Relaxed crystal structures

CaScSb (I4/mmm), relaxed in PBEsol:
{"group": "I4/mmm", "cell": {"a": 4.454, "c": 16.1}, "sites": [["Ca", "4e", 0, 0, 0.172], ["Sc", "4c", 0, 0.5, 0], ["Sb", "4e", 0, 0, 0.3718]]}
